Relaxed surfaces of BeSiAs2 (Pna21)

Miller indices refer to the conventional cell with roughly a = 6.5 Å, b = 7.5 Å, c = 6.2 Å. A slab's termination, or an adsorbate's site, needn't be the most stable one. Unless it was free, the lattice is the bulk crystal's, which may come from another functional.

A (010) slab (16 As, 8 Be and 8 Si atoms), relaxed in r2SCAN:
32
Lattice="6.2089 0 0 0 6.4919 0 0 0 27.1686" pbc="T T F"
As 2.368 0.419 6.872
As 5.357 2.747 6.875
Be 3.235 2.344 7.432
Si 0.252 0.805 7.453
As 2.35 3.823 8.817
Be 3.038 5.968 8.82
Si 6.18 3.745 8.853
As 5.311 5.942 8.929
As 2.241 0.508 10.692
Be 6.182 0.56 10.767
Si 3.076 2.718 10.779
As 5.453 2.685 10.836
Be 6.185 3.801 12.647
As 5.451 5.923 12.573
Si 3.075 5.964 12.64
As 2.241 3.761 12.718
Si 6.18 0.528 14.529
Be 3.081 2.691 14.522
As 5.346 2.731 14.451
As 2.347 0.569 14.596
As 2.349 3.807 16.333
Si 6.18 3.774 16.389
Be 3.078 5.932 16.401
As 5.345 5.984 16.477
As 2.207 0.55 18.24
Be 6.142 0.524 18.348
Si 3.075 2.747 18.315
As 5.455 2.669 18.352
Be 0.13 4.148 19.736
Si 3.357 5.687 19.715
As 2.253 3.745 20.294
As 5.473 6.073 20.297

A (100) slab (16 As, 8 Be and 8 Si atoms), relaxed in r2SCAN:
32
Lattice="6.2089 0 0 0 7.5182 0 0 0 24.7429" pbc="T T F"
As 5.473 4.632 6.712
As 5.467 0.995 6.925
Be 3.433 4.672 7.378
Si 3.304 0.911 7.493
As 2.206 2.895 7.99
Be 6.101 2.923 8.016
As 2.28 6.46 8.025
Si 6.076 6.464 7.959
Si 3.081 2.836 10.237
As 5.453 2.768 10.183
Be 3.095 6.593 10.199
As 5.353 6.656 10.225
As 2.233 0.885 11.247
Be 6.178 0.946 11.289
Si 6.162 4.723 11.284
As 2.334 4.787 11.32
As 5.439 1.028 13.423
Si 3.058 0.964 13.458
As 5.337 4.644 13.496
Be 3.073 4.705 13.454
Be 6.199 2.834 14.544
As 2.249 2.897 14.518
Si 6.185 6.595 14.506
As 2.348 6.527 14.559
As 5.384 2.701 16.718
Be 2.997 6.682 16.727
Si 2.972 2.705 16.784
As 5.311 6.654 16.753
Si 0.199 4.67 17.25
Be 0.328 0.913 17.365
As 2.363 4.754 17.818
As 2.368 0.873 18.031

A (120) slab (32 As, 16 Be and 16 Si atoms), relaxed in r2SCAN:
64
Lattice="6.2089 0 0 0 15.0035 0 0 0 24.8675" pbc="T T F"
As 2.348 9.324 6.819
As 2.321 13.083 6.819
As 2.373 1.877 6.873
As 2.421 5.602 6.916
Be 0.299 9.348 7.446
Si 0.219 1.861 7.533
Si 0.304 5.627 7.478
Be 0.237 13.087 7.481
Be 2.971 3.736 8.045
Be 2.988 7.535 7.997
As 5.312 7.547 8.015
Si 3 11.166 8.04
As 5.424 11.212 8.022
As 5.269 3.754 8.113
Si 2.978 14.933 8.083
As 5.383 14.912 8.117
As 2.231 3.744 10.19
As 2.353 7.559 10.192
Be 6.178 3.746 10.303
Si 6.19 7.499 10.253
As 2.363 11.231 10.333
Si 6.206 11.214 10.266
As 2.236 14.914 10.33
Be 6.186 14.979 10.31
Si 3.057 1.867 11.348
As 5.434 1.862 11.277
Si 3.061 5.635 11.344
Be 3.072 9.355 11.339
As 5.339 13.152 11.311
As 5.439 5.565 11.377
As 5.338 9.356 11.426
Be 3.073 13.083 11.353
As 2.234 9.349 13.441
Si 6.162 1.835 13.52
Be 6.178 5.622 13.514
Be 6.177 9.35 13.528
As 2.334 13.14 13.491
Si 6.166 13.07 13.524
As 2.329 1.839 13.59
As 2.234 5.553 13.556
As 5.34 3.791 14.538
As 5.468 7.474 14.535
Be 3.082 3.725 14.557
Si 3.102 7.491 14.601
Si 3.085 11.206 14.615
Be 3.074 14.959 14.564
As 5.458 11.146 14.675
As 5.335 14.961 14.678
As 2.278 3.793 16.751
Si 6.083 3.772 16.785
As 2.32 7.493 16.845
Si 6.104 7.539 16.828
As 2.164 14.951 16.754
Be 6.076 14.969 16.823
As 2.207 11.158 16.852
Be 6.093 11.17 16.871
Si 3.323 1.841 17.335
Be 3.341 5.618 17.387
Be 3.403 9.357 17.421
Si 3.409 13.078 17.39
As 5.478 1.824 17.995
As 5.425 5.621 18.048
As 5.452 9.381 18.048
As 5.526 13.103 17.951

A (110) slab (24 As, 12 Be and 12 Si atoms), relaxed in r2SCAN with the first 16 atoms held:
48
Lattice="6.2089 0 0 0 9.9332 0 0 0 27.8533" pbc="T T F"
Be 0.001 1.747 11.854
As 2.268 1.669 11.86
Be 3.105 9.534 12.235
As 5.373 9.612 12.228
As 2.268 5.313 13.002
Be 0.001 5.296 13.078
As 5.48 3.189 13.418
Si 3.105 3.163 13.481
Si 0 8.824 14.286
As 2.375 8.891 14.269
As 5.48 6.633 14.733
Si 3.105 6.7 14.716
Si 0 2.428 15.521
As 2.375 2.401 15.584
Be 3.105 0.295 15.924
As 5.373 0.278 16
As 2.263 7.378 6.881
As 5.43 5.185 7.161
Be 0.14 7.146 7.42
Be 3.35 5.671 7.674
As 2.308 1.087 7.981
Si 3.008 8.834 8.519
As 5.435 8.858 8.508
Be 0.215 0.896 8.611
Si 6.177 4.614 9.256
As 2.366 4.617 9.371
Si 3.082 2.407 9.749
As 5.459 2.426 9.84
Si 0.006 8.089 10.616
As 2.381 8.09 10.699
Be 3.115 5.983 11.001
As 5.383 5.939 11.09
As 2.261 5.897 16.775
Be 0.003 5.967 16.756
Be 3.107 3.832 17.136
As 5.367 3.909 17.156
As 2.24 9.537 17.91
Be 6.202 9.594 18.003
As 5.43 7.495 18.316
Si 3.058 7.385 18.412
As 2.33 3.147 19.205
Si 6.156 3.087 19.226
Si 3.252 1.027 19.454
As 5.526 0.895 19.787
Si 0.157 6.263 19.996
Be 3.301 4.713 20.36
As 2.339 6.702 20.553
As 5.395 4.465 21.023

A (210) slab (32 As, 16 Be and 16 Si atoms), relaxed in r2SCAN with the first 24 atoms held:
64
Lattice="6.2089 0 0 0 16.378 0 0 0 25.3431" pbc="T T F"
As 5.48 12.75 10.612
Si 3.105 12.705 10.665
Be 0.001 14.861 10.92
As 2.268 14.9 10.853
Be 3.105 2.779 11.388
As 5.373 2.855 11.405
Be 0.001 4.941 11.668
As 2.268 4.865 11.651
Be 3.105 9.237 12.135
As 5.373 9.197 12.202
As 2.375 11.348 12.443
Si 0 11.393 12.39
As 5.48 15.64 12.9
Si 3.105 15.709 12.904
Si 0 1.487 13.132
As 2.375 1.555 13.135
Si 3.105 5.803 13.645
As 5.48 5.847 13.593
As 2.268 7.998 13.833
Be 0.001 7.959 13.901
Be 3.105 12.255 14.368
As 5.373 12.331 14.385
As 2.268 14.34 14.631
Be 0.001 14.416 14.648
As 5.452 12.972 6.79
As 2.348 15.419 6.991
Si 3.289 13.389 7.467
Si 0.154 14.932 7.527
As 5.44 3.244 7.562
As 2.274 5.504 7.792
Si 3.246 3.477 8.192
As 5.493 9.652 8.154
Be 0.167 5.105 8.352
As 2.222 11.721 8.656
Be 6.131 11.736 8.708
Be 3.444 9.84 8.792
Be 3.092 16.052 9.107
As 5.34 16.117 9.22
As 2.336 1.783 9.433
Si 6.176 1.949 9.388
Si 3.095 6.247 9.918
As 5.464 6.253 9.945
As 2.355 8.468 10.138
Si 6.167 8.522 10.061
Be 3.079 2.297 15.188
As 5.366 2.336 15.17
As 2.36 4.437 15.423
Si 6.17 4.56 15.466
As 5.459 8.716 15.895
Si 3.06 8.682 15.987
As 2.352 10.949 16.057
Si 6.191 10.934 16.124
Be 0.318 0.944 16.456
Si 2.987 15.446 16.624
As 5.391 15.424 16.585
As 2.368 1.235 17.025
Be 3.268 5.737 16.989
Be 0.252 7.221 17.211
As 5.381 5.342 17.482
Be 3.274 12.127 17.636
As 2.333 7.528 17.829
Si 0.158 13.73 17.759
As 5.373 11.719 18.222
As 2.329 13.984 18.378

A (110) slab (48 As, 24 Be and 24 Si atoms), relaxed in r2SCAN:
96
Lattice="6.2089 0 0 0 19.8664 0 0 0 29.0019" pbc="T T F"
As 2.304 17.362 6.794
As 5.439 15.138 7.083
Be 0.224 17.079 7.36
Be 3.381 15.627 7.597
As 2.324 1.074 7.952
As 2.244 11.067 7.97
As 5.404 8.835 8.464
Si 3.02 18.73 8.491
As 5.433 18.767 8.467
Be 0.243 0.836 8.581
Be 0.143 10.848 8.644
Si 3.215 9.278 8.985
Si 6.154 14.607 9.184
As 2.368 4.631 9.274
As 2.338 14.605 9.287
Si 2.981 2.387 9.757
As 5.385 2.355 9.784
Si 3.073 12.434 9.768
As 5.441 12.42 9.819
Si 0.196 4.393 9.852
Si 6.149 8.145 10.587
Si 0 18.028 10.59
As 2.309 8.033 10.685
As 2.369 18.033 10.671
Be 3.051 5.92 11.003
Be 3.103 15.922 10.98
As 5.366 15.88 11.047
As 5.311 5.988 11.101
As 2.24 11.619 11.843
Be 6.185 11.713 11.837
As 2.243 1.638 11.875
Be 6.196 1.712 11.889
Be 3.076 9.568 12.242
As 5.339 9.632 12.229
As 5.348 19.523 12.218
Be 3.084 19.432 12.25
As 2.236 5.293 13.011
Be 6.193 15.248 13.036
As 2.251 15.259 12.98
Be 6.186 5.268 13.122
As 5.445 3.175 13.429
As 5.451 13.136 13.406
Si 3.071 3.132 13.49
Si 3.076 13.118 13.465
Si 6.17 8.832 14.284
As 2.337 8.885 14.262
As 2.361 18.823 14.294
Si 6.196 18.763 14.287
As 5.442 6.639 14.739
Si 3.065 6.692 14.718
Si 3.092 16.627 14.714
As 5.465 16.567 14.708
Si 6.18 2.406 15.537
Si 6.175 12.392 15.512
As 2.347 2.388 15.596
As 2.341 12.349 15.573
Be 3.081 10.256 15.88
Be 3.088 0.275 15.965
As 5.355 0.265 16.022
As 5.34 10.231 15.991
As 2.235 5.892 16.773
Be 6.181 5.956 16.76
As 2.244 15.867 16.784
Be 6.188 15.958 16.752
Be 3.091 13.812 17.113
As 5.348 13.886 17.127
Be 3.08 3.811 17.165
As 5.344 3.905 17.159
As 2.207 9.536 17.901
Be 6.155 9.604 17.999
As 2.262 19.511 17.955
Be 6.207 19.468 18.021
As 5.413 7.491 18.317
As 5.473 17.357 18.331
Si 3.044 7.379 18.415
Si 3.104 17.362 18.412
As 2.336 3.104 19.182
Si 6.177 3.09 19.233
Si 3.301 11.131 19.15
Si 6.085 13.137 19.245
As 2.28 13.169 19.218
As 5.442 0.919 19.715
As 5.472 10.893 19.728
Si 3.05 0.917 19.818
Si 0.11 6.246 20.017
Be 3.247 4.676 20.358
Be 3.348 14.688 20.421
As 2.3 6.689 20.538
As 2.329 16.623 20.535
Si 6.124 16.661 20.511
As 5.349 4.457 21.032
As 5.429 14.45 21.05
Be 0.276 19.763 21.405
Be 3.328 18.311 21.642
As 2.335 0.386 21.919
As 5.409 18.028 22.208

A (210) slab (64 As, 32 Be and 32 Si atoms), relaxed in r2SCAN:
128
Lattice="6.2089 0 0 0 32.756 0 0 0 26.0355" pbc="T T F"
As 5.402 29.387 6.841
As 2.297 31.83 7.058
Si 3.246 29.812 7.545
As 5.407 3.204 7.627
As 5.396 19.608 7.597
Si 0.111 31.326 7.62
As 2.246 5.478 7.82
As 2.232 21.87 7.762
As 5.425 9.624 8.173
Si 3.224 19.847 8.219
As 5.448 26.08 8.165
Si 3.215 3.465 8.253
Be 0.131 21.463 8.339
Be 0.142 5.078 8.392
As 2.256 11.812 8.507
As 2.183 28.137 8.735
Be 3.348 9.943 8.793
Be 3.403 26.258 8.823
Be 6.091 28.151 8.751
As 5.439 15.961 8.925
Be 0.142 11.427 9.002
Be 3.054 32.427 9.188
Si 6.05 18.125 9.339
As 5.303 32.479 9.334
As 2.248 18.147 9.372
As 2.304 1.78 9.518
Si 6.143 1.935 9.469
Be 3.391 16.242 9.503
Si 3.073 6.253 9.944
Si 3.049 22.649 9.855
As 5.419 22.654 9.909
As 5.44 6.232 9.977
Si 6.149 8.502 10.038
Si 6.135 24.916 10.039
As 2.341 8.471 10.132
As 2.319 24.864 10.152
Si 3.042 12.609 10.519
As 5.439 12.743 10.553
As 5.423 29.13 10.674
As 2.228 14.838 10.773
Be 6.148 14.888 10.766
Si 3.052 29.079 10.773
As 2.21 31.27 10.93
Be 6.16 31.21 11.055
Be 3.075 19.167 11.311
As 5.335 19.235 11.331
Be 3.075 2.789 11.467
As 5.337 2.866 11.471
As 2.223 21.258 11.583
Be 6.163 21.326 11.604
As 2.239 4.871 11.675
Be 6.184 4.97 11.704
Be 3.095 9.229 12.143
As 5.367 9.192 12.188
Be 3.081 25.603 12.159
As 5.344 25.576 12.188
Si 6.186 11.394 12.347
As 2.355 11.353 12.415
As 2.321 27.701 12.516
Si 6.151 27.761 12.451
As 5.444 15.618 12.82
Si 3.065 15.676 12.812
As 2.32 17.912 13.039
Si 6.148 17.85 13.048
As 5.424 32.039 12.996
Si 3.044 32.101 12.988
Si 6.169 1.52 13.224
As 2.339 1.578 13.216
As 5.426 22.251 13.519
As 5.46 5.842 13.621
Si 3.047 22.191 13.585
Si 3.081 5.801 13.688
As 2.262 8.003 13.848
As 2.24 24.375 13.847
Be 6.199 7.967 13.893
Be 6.186 24.349 13.877
Be 3.08 12.226 14.331
As 5.343 12.325 14.36
Be 3.059 28.625 14.432
As 5.327 28.694 14.452
As 2.232 14.33 14.564
Be 6.18 14.407 14.568
As 2.23 30.716 14.704
Be 6.18 30.784 14.725
Be 3.056 18.742 14.98
As 5.314 18.682 15.106
Be 3.044 2.308 15.269
As 5.332 2.357 15.263
Si 6.157 20.873 15.262
As 2.319 20.822 15.362
As 2.334 4.453 15.483
Si 6.147 4.587 15.517
As 5.445 8.724 15.903
As 5.424 25.087 15.883
Si 3.045 8.693 15.997
Si 3.031 25.035 15.997
Si 6.177 10.942 16.092
As 2.335 10.964 16.058
As 2.314 27.297 16.126
Si 6.153 27.303 16.181
Be 0.287 0.954 16.532
As 5.409 15.416 16.518
Si 3.038 15.26 16.567
As 2.198 17.472 16.702
Si 2.946 31.827 16.697
As 5.352 31.804 16.663
Be 6.158 17.525 16.848
Be 3.246 5.768 17.033
As 2.335 1.235 17.111
Be 0.244 7.253 17.243
Be 0.298 23.694 17.212
Be 2.987 21.801 17.285
As 5.287 21.814 17.3
As 5.36 5.383 17.528
Be 3.247 12.117 17.644
Be 3.236 28.488 17.696
Si 0.111 13.73 17.782
Si 0.12 30.105 17.816
As 2.321 7.572 17.863
As 2.344 23.872 17.871
As 5.351 11.718 18.216
As 5.336 28.081 18.274
As 2.303 13.991 18.409
Si 3.216 18.625 18.415
As 2.292 30.343 18.438
Si 0.141 20.14 18.491
As 5.401 18.121 18.978
As 2.297 20.564 19.194
